Relaxed surfaces of Hf4ZnGa10Al (P4mm)

Miller indices refer to the conventional cell with roughly a = 4.0 Å, c = 17.2 Å. A slab's termination, or an adsorbate's site, needn't be the most stable one. Unless it was free, the lattice is the bulk crystal's, which may come from another functional.

A (105) slab (4 Al, 40 Ga, 16 Hf and 4 Zn atoms), relaxed in r2SCAN+rVV10 with the first 24 atoms held:
64
Lattice="3.9281 0 0 0 26.0037 0 0 0 25.0239" pbc="T T F"
Hf 0 11.174 10.861
Hf 1.964 24.183 10.869
Ga 1.964 0.947 11.063
Ga 0 13.971 11.088
Hf 1.964 3.78 11.33
Hf 0 16.776 11.324
Ga 1.964 6.749 11.756
Ga 0 19.79 11.801
Al 1.964 9.618 12.065
Zn 0 22.642 12.09
Ga 1.964 12.487 12.375
Ga 0 25.468 12.35
Ga 0 2.323 12.649
Ga 1.964 15.42 12.758
Ga 0 5.266 13.043
Ga 1.964 18.307 13.088
Hf 0 8.207 13.435
Hf 1.964 21.216 13.444
Ga 1.964 23.984 13.638
Ga 0 11.004 13.662
Hf 1.964 0.813 13.905
Hf 0 13.809 13.898
Ga 1.964 3.783 14.33
Ga 0 16.824 14.375
Ga 0 11.481 7.787
Ga 0 8.831 7.871
Ga 1.964 21.859 7.935
Ga 1.964 24.501 7.891
Ga 1.964 4.047 8.155
Ga 0 17.062 8.167
Hf 1.964 1.241 8.349
Hf 0 14.245 8.377
Hf 1.964 6.828 8.864
Hf 0 19.834 8.852
Ga 1.964 9.771 9.29
Al 1.964 12.58 9.376
Ga 0 22.762 9.376
Zn 0 25.607 9.368
Ga 0 2.548 9.647
Ga 1.964 15.573 9.661
Ga 0 5.192 9.814
Ga 1.964 18.238 9.87
Ga 0 8.127 10.59
Ga 1.964 21.144 10.627
Al 1.964 6.582 14.618
Zn 0 19.622 14.666
Ga 1.964 9.362 15.11
Ga 0 22.356 15.068
Ga 0 25.45 15.444
Ga 0 2.198 15.484
Ga 1.964 12.504 15.488
Ga 1.964 15.233 15.594
Hf 0 5.111 16.033
Hf 1.964 18.124 16.047
Hf 0 10.822 16.33
Hf 1.964 23.787 16.317
Ga 1.964 20.984 16.544
Ga 0 8.046 16.65
Al 1.964 3.036 16.982
Ga 0 13.546 17.049
Zn 0 16.112 17.006
Ga 1.964 0.455 17.093
Ga 1.964 6.504 17.334
Ga 0 19.462 17.353
